Relaxed crystal structures

SbAsO3 (P21/c), relaxed in HSE06+D3:
{"group": "P2_1/c", "cell": {"a": 12.415, "b": 4.838, "c": 5.337, "beta": 94.88}, "sites": [["Sb", "4e", 0.124, 0.0377, 0.1985], ["As", "4e", 0.3641, 0.4507, 0.1702], ["O", "4e", 0.2272, 0.3546, 0.1132], ["O", "4e", 0.0444, 0.1928, 0.8862], ["O", "4e", 0.4105, 0.3213, 0.8838]]}

BiAsO3 (P21/c), relaxed in HSE06+D3:
{"group": "P2_1/c", "cell": {"a": 11.156, "b": 5.259, "c": 5.108, "beta": 93.25}, "sites": [["Bi", "4e", 0.117, -0.0064, 0.267], ["As", "4e", 0.3639, 0.4597, 0.2735], ["O", "4e", 0.211, 0.5213, 0.2745], ["O", "4e", -0.0002, 0.2504, 1.0001], ["O", "4e", 0.3644, 0.3463, 0.9385]]}

SbAsO3 (Pca21), relaxed in r2SCAN+rVV10:
{"group": "Pca2_1", "cell": {"a": 5.174, "b": 11.959, "c": 5.176}, "sites": [["Sb", "4a", 0.0393, 0.1168, 0.178], ["As", "4a", 0.4446, 0.3601, 0.0956], ["O", "4a", 0.3698, 0.2156, 0.0712], ["O", "4a", 0.1895, 0.0297, 0.871], ["O", "4a", 0.3367, 0.4034, 0.7811]]}

SbAsO3 (P21/c), relaxed in r2SCAN+rVV10:
{"group": "P2_1/c", "cell": {"a": 12.517, "b": 4.936, "c": 5.349, "beta": 100.14}, "sites": [["Sb", "4e", 0.124, 0.0411, 0.228], ["As", "4e", 0.3646, 0.4522, 0.2377], ["O", "4e", 0.225, 0.3679, 0.1875], ["O", "4e", 0.0416, 0.2023, 0.9045], ["O", "4e", 0.4107, 0.3158, 0.5481]]}

Sb7As5O18 (Pc), relaxed in HSE06+D3:
{"group": "Pc", "cell": {"a": 12.482, "b": 14.405, "c": 5.359, "beta": 94.45}, "sites": [["Sb", "2a", 0.13, 0.9302, 0.2], ["Sb", "2a", 0.1216, 0.2617, 0.1964], ["Sb", "2a", 0.124, 0.5953, 0.1985], ["Sb", "2a", 0.8806, 0.9058, 0.8078], ["Sb", "2a", 0.8744, 0.238, 0.804], ["Sb", "2a", 0.876, 0.5712, 0.8085], ["Sb", "2a", 0.3765, 0.075, 0.172], ["As", "2a", 0.3622, 0.4014, 0.1687], ["As", "2a", 0.3634, 0.7316, 0.1692], ["As", "2a", 0.6363, 0.7698, 0.8467], ["As", "2a", 0.6375, 0.0976, 0.8442], ["As", "2a", 0.6363, 0.4333, 0.8424], ["O", "2a", 0.2372, 0.0166, 0.0526], ["O", "2a", 0.2277, 0.366, 0.11], ["O", "2a", 0.228, 0.6994, 0.1103], ["O", "2a", 0.7698, 0.8062, 0.9077], ["O", "2a", 0.7695, 0.1387, 0.91], ["O", "2a", 0.7719, 0.4669, 0.8992], ["O", "2a", 0.0516, 0.9718, 0.8689], ["O", "2a", 0.0455, 0.3139, 0.886], ["O", "2a", 0.0455, 0.6465, 0.8871], ["O", "2a", 0.9523, 0.8554, 0.1247], ["O", "2a", 0.9529, 0.1907, 0.1228], ["O", "2a", 0.9543, 0.5198, 0.1198], ["O", "2a", 0.4313, 0.0338, 0.8584], ["O", "2a", 0.4107, 0.3583, 0.8842], ["O", "2a", 0.4114, 0.688, 0.8849], ["O", "2a", 0.5856, 0.8146, 0.1267], ["O", "2a", 0.5853, 0.1408, 0.1288], ["O", "2a", 0.5893, 0.4763, 0.1283]]}

SbAsO3 (Pbca), relaxed in r2SCAN+rVV10:
{"group": "Pbca", "cell": {"a": 24.666, "b": 4.921, "c": 5.346}, "sites": [["Sb", "8c", 0.0622, 0.0391, 0.1772], ["As", "8c", 0.1827, 0.449, 0.1026], ["O", "8c", 0.1135, 0.3573, 0.0751], ["O", "8c", 0.0217, 0.1958, 0.8815], ["O", "8c", 0.2058, 0.3245, 0.8046]]}

SbAsO3 (C2/c), relaxed in r2SCAN+rVV10:
{"group": "C2/c", "cell": {"a": 25.542, "b": 5.01, "c": 5.321, "beta": 104.47}, "sites": [["Sb", "8f", 0.3111, 0.795, 0.253], ["As", "8f", 0.43, 0.1952, 0.3354], ["O", "8f", 0.3599, 0.129, 0.2325], ["O", "8f", 0.269, 0.9576, 0.9153], ["O", "8f", 0.4484, 0.0955, 0.0434]]}

SbAsO3 (Pbca), relaxed in HSE06+D3:
{"group": "Pbca", "cell": {"a": 24.65, "b": 4.855, "c": 5.337}, "sites": [["Sb", "8c", 0.0621, 0.0389, 0.1741], ["As", "8c", 0.1825, 0.4508, 0.0983], ["O", "8c", 0.1136, 0.3574, 0.0716], ["O", "8c", 0.022, 0.1942, 0.8786], ["O", "8c", 0.2055, 0.3198, 0.8035]]}

SbAsO3 (Pc), relaxed in HSE06+D3:
{"group": "Pc", "cell": {"a": 12.41, "b": 4.86, "c": 5.345, "beta": 97.59}, "sites": [["Sb", "2a", 0.1242, 0.7899, 0.2133], ["Sb", "2a", 0.8756, 0.7099, 0.7895], ["As", "2a", 0.3649, 0.2016, 0.2124], ["As", "2a", 0.6348, 0.2956, 0.8059], ["O", "2a", 0.2264, 0.1111, 0.1451], ["O", "2a", 0.043, 0.9464, 0.8945], ["O", "2a", 0.4102, 0.0689, 0.9319], ["O", "2a", 0.7737, 0.3841, 0.8452], ["O", "2a", 0.9568, 0.5512, 0.1054], ["O", "2a", 0.588, 0.4443, 0.5074]]}
